Relaxed surfaces of Au3LiAg3 (Cmmm)

Miller indices refer to the conventional cell with roughly a = 4.1 Å, b = 28.6 Å, c = 4.1 Å. A slab's termination, or an adsorbate's site, needn't be the most stable one. Unless it was free, the lattice is the bulk crystal's, which may come from another functional.

A (171) slab with CO2H added as an adsorbate (24 Ag, 24 Au, 1 C, 1 H, 8 Li and 2 O atoms), relaxed in r2SCAN with the first 28 atoms held:
60
Lattice="5.6938 0 0 -1.3844 17.5841 0 0 0 21.5467" pbc="T T F"
Li 2.873 6.708 5.844
Li 0.015 1.666 5.881
Ag 0.024 6.647 5.931
Ag 2.861 1.666 6.011
Au 1.421 4.192 6.007
Au 4.316 4.188 6.006
Au 1.458 9.172 5.974
Au 4.3 9.166 5.973
Ag 0.034 11.702 5.956
Ag 2.886 11.681 5.959
Ag 1.47 14.221 6.013
Ag 4.313 14.247 6.047
Au 0.069 16.8 6.056
Au 2.88 16.802 6.054
Ag 2.868 4.929 8.314
Li 0.019 4.952 8.268
Au 1.453 7.404 8.279
Au 4.294 7.403 8.278
Li 1.473 17.541 8.322
Au 1.44 2.449 8.351
Au 4.283 2.451 8.352
Ag 0.034 9.982 8.36
Ag 2.875 9.989 8.354
Ag 1.458 12.531 8.351
Ag 4.308 12.508 8.355
Au 0.034 15.091 8.444
Au 2.897 15.089 8.444
Ag -1.375 17.567 8.369
Au 4.316 5.757 10.59
Au 1.43 0.794 10.686
Au 4.279 0.798 10.688
Ag 0.02 3.236 10.699
Li 2.859 3.286 10.667
Au 1.452 5.682 10.673
Ag 0.032 8.313 10.682
Ag 2.871 8.296 10.68
Ag 1.457 10.848 10.696
Ag 4.298 10.858 10.692
Ag 1.465 15.904 10.729
Au 0.037 13.436 10.762
Au 2.879 13.442 10.762
Li 4.314 15.884 10.782
Au 4.172 4.115 12.906
Ag 2.87 1.614 12.966
Ag -0.028 6.688 13.027
Ag 2.839 6.708 13.042
Au 0.014 16.656 13.034
Au 2.9 16.653 13.04
Au 1.354 4.176 13.066
Ag 1.432 9.204 13.088
Ag 4.283 9.19 13.086
Au 0.028 11.703 13.073
Au 2.866 11.699 13.071
Ag 4.303 14.213 13.109
Li 1.453 14.163 13.2
Li -0.066 1.419 13.761
C 1.142 3.391 14.989
O 0.632 2.309 15.244
H 1.998 4.918 15.67
O 1.604 4.108 16.02

A (171) slab with CO2H added as an adsorbate (24 Ag, 24 Au, 1 C, 1 H, 8 Li and 2 O atoms), relaxed in r2SCAN with the first 28 atoms held:
60
Lattice="5.6938 0 0 -1.3844 17.5841 0 0 0 21.5467" pbc="T T F"
Li 2.873 6.708 5.844
Li 0.015 1.666 5.881
Ag 0.024 6.647 5.931
Ag 2.861 1.666 6.011
Au 1.421 4.192 6.007
Au 4.316 4.188 6.006
Au 1.458 9.172 5.974
Au 4.3 9.166 5.973
Ag 0.034 11.702 5.956
Ag 2.886 11.681 5.959
Ag 1.47 14.221 6.013
Ag 4.313 14.247 6.047
Au 0.069 16.8 6.056
Au 2.88 16.802 6.054
Ag 2.868 4.929 8.314
Li 0.019 4.952 8.268
Au 1.453 7.404 8.279
Au 4.294 7.403 8.278
Li 1.473 17.541 8.322
Au 1.44 2.449 8.351
Au 4.283 2.451 8.352
Ag 0.034 9.982 8.36
Ag 2.875 9.989 8.354
Ag 1.458 12.531 8.351
Ag 4.308 12.508 8.355
Au 0.034 15.091 8.444
Au 2.897 15.089 8.444
Ag -1.375 17.567 8.369
Au 1.437 5.725 10.592
Au 4.307 5.723 10.592
Au 1.436 0.786 10.714
Au 4.272 0.804 10.729
Ag 0.022 3.223 10.713
Li 2.865 3.257 10.715
Ag 0.03 8.293 10.694
Ag 2.881 8.271 10.694
Ag 1.463 10.818 10.698
Ag 4.302 10.828 10.696
Au 0.043 13.398 10.749
Ag 1.473 15.892 10.72
Au 2.885 13.406 10.753
Li 4.32 15.858 10.783
Au 1.464 4.081 12.98
Au 4.287 4.062 12.989
Ag 0.031 6.586 13.015
Ag 2.874 6.599 13.04
Au 0.019 16.539 13.014
Au 2.929 16.546 13.019
Ag 2.866 1.487 13.058
Ag 1.457 9.128 13.092
Ag 4.304 9.104 13.093
Au 0.043 11.628 13.073
Au 2.879 11.629 13.077
Li 1.466 14.115 13.149
Ag 4.316 14.114 13.118
Li 5.503 2.084 14.902
C 2.566 1.753 15.162
O 1.517 1.869 15.786
O 3.733 1.865 15.908
H 3.489 2.018 16.841

A (171) slab with CO2H added as an adsorbate (24 Ag, 24 Au, 1 C, 1 H, 8 Li and 2 O atoms), relaxed in r2SCAN with the first 28 atoms held:
60
Lattice="5.6938 0 0 -1.3844 17.5841 0 0 0 21.5467" pbc="T T F"
Li 2.873 6.708 5.844
Li 0.015 1.666 5.881
Ag 0.024 6.647 5.931
Ag 2.861 1.666 6.011
Au 1.421 4.192 6.007
Au 4.316 4.188 6.006
Au 1.458 9.172 5.974
Au 4.3 9.166 5.973
Ag 0.034 11.702 5.956
Ag 2.886 11.681 5.959
Ag 1.47 14.221 6.013
Ag 4.313 14.247 6.047
Au 0.069 16.8 6.056
Au 2.88 16.802 6.054
Ag 2.868 4.929 8.314
Li 0.019 4.952 8.268
Au 1.453 7.404 8.279
Au 4.294 7.403 8.278
Li 1.473 17.541 8.322
Au 1.44 2.449 8.351
Au 4.283 2.451 8.352
Ag 0.034 9.982 8.36
Ag 2.875 9.989 8.354
Ag 1.458 12.531 8.351
Ag 4.308 12.508 8.355
Au 0.034 15.091 8.444
Au 2.897 15.089 8.444
Ag -1.375 17.567 8.369
Au 1.429 5.741 10.589
Au 4.304 5.739 10.587
Au 1.434 0.802 10.717
Au 4.277 0.797 10.713
Ag 0.009 3.235 10.71
Li 2.856 3.264 10.733
Ag 0.025 8.313 10.693
Ag 2.876 8.282 10.694
Ag 1.459 10.831 10.697
Ag 4.297 10.839 10.695
Ag 1.462 15.905 10.712
Au 0.037 13.412 10.75
Au 2.879 13.416 10.753
Li 4.312 15.865 10.776
Ag 2.848 1.58 13.029
Au 1.447 4.09 12.97
Au 4.258 4.1 12.966
Ag 0.019 6.607 13.007
Ag 2.858 6.624 13.046
Au 0.008 16.574 13
Au 2.913 16.565 12.996
Ag 1.447 9.15 13.091
Ag 4.296 9.127 13.092
Au 0.035 11.651 13.072
Au 2.871 11.651 13.074
Ag 4.309 14.139 13.12
Li 1.458 14.134 13.151
Li -0.015 1.451 14.824
O 3.903 1.419 15.296
O 1.69 1.403 15.464
C 2.836 1.392 15.958
H 2.923 1.357 17.057

A (171) slab (24 Ag, 24 Au and 8 Li atoms), relaxed in r2SCAN with the first 28 atoms held:
56
Lattice="5.6938 0 0 -1.3844 17.5841 0 0 0 21.5467" pbc="T T F"
Li 2.873 6.708 5.844
Li 0.015 1.666 5.881
Ag 0.024 6.647 5.931
Ag 2.861 1.666 6.011
Au 1.421 4.192 6.007
Au 4.316 4.188 6.006
Au 1.458 9.172 5.974
Au 4.3 9.166 5.973
Ag 0.034 11.702 5.956
Ag 2.886 11.681 5.959
Ag 1.47 14.221 6.013
Ag 4.313 14.247 6.047
Au 0.069 16.8 6.056
Au 2.88 16.802 6.054
Ag 2.868 4.929 8.314
Li 0.019 4.952 8.268
Au 1.453 7.404 8.279
Au 4.294 7.403 8.278
Li 1.473 17.541 8.322
Au 1.44 2.449 8.351
Au 4.283 2.451 8.352
Ag 0.034 9.982 8.36
Ag 2.875 9.989 8.354
Ag 1.458 12.531 8.351
Ag 4.308 12.508 8.355
Au 0.034 15.091 8.444
Au 2.897 15.089 8.444
Ag -1.375 17.567 8.369
Au 1.436 5.738 10.605
Au 4.3 5.733 10.604
Au 1.439 0.797 10.689
Au 4.274 0.8 10.692
Ag 0.015 3.26 10.676
Li 2.862 3.279 10.737
Ag 0.027 8.305 10.692
Ag 2.877 8.281 10.695
Ag 1.461 10.836 10.701
Ag 4.3 10.841 10.696
Ag 1.467 15.9 10.738
Au 0.039 13.425 10.762
Au 2.882 13.428 10.763
Li 4.318 15.881 10.794
Ag 2.858 1.567 13.048
Au 1.454 4.017 13
Au 4.265 4.018 12.999
Ag 0.022 6.567 13.004
Ag 2.865 6.594 13.038
Au 2.915 16.639 13.049
Ag 1.449 9.139 13.086
Ag 4.301 9.115 13.089
Au 2.878 11.649 13.071
Au 0.035 11.653 13.074
Ag 4.312 14.183 13.108
Au 0.022 16.642 13.053
Li 0.013 1.576 13.167
Li 1.462 14.124 13.174
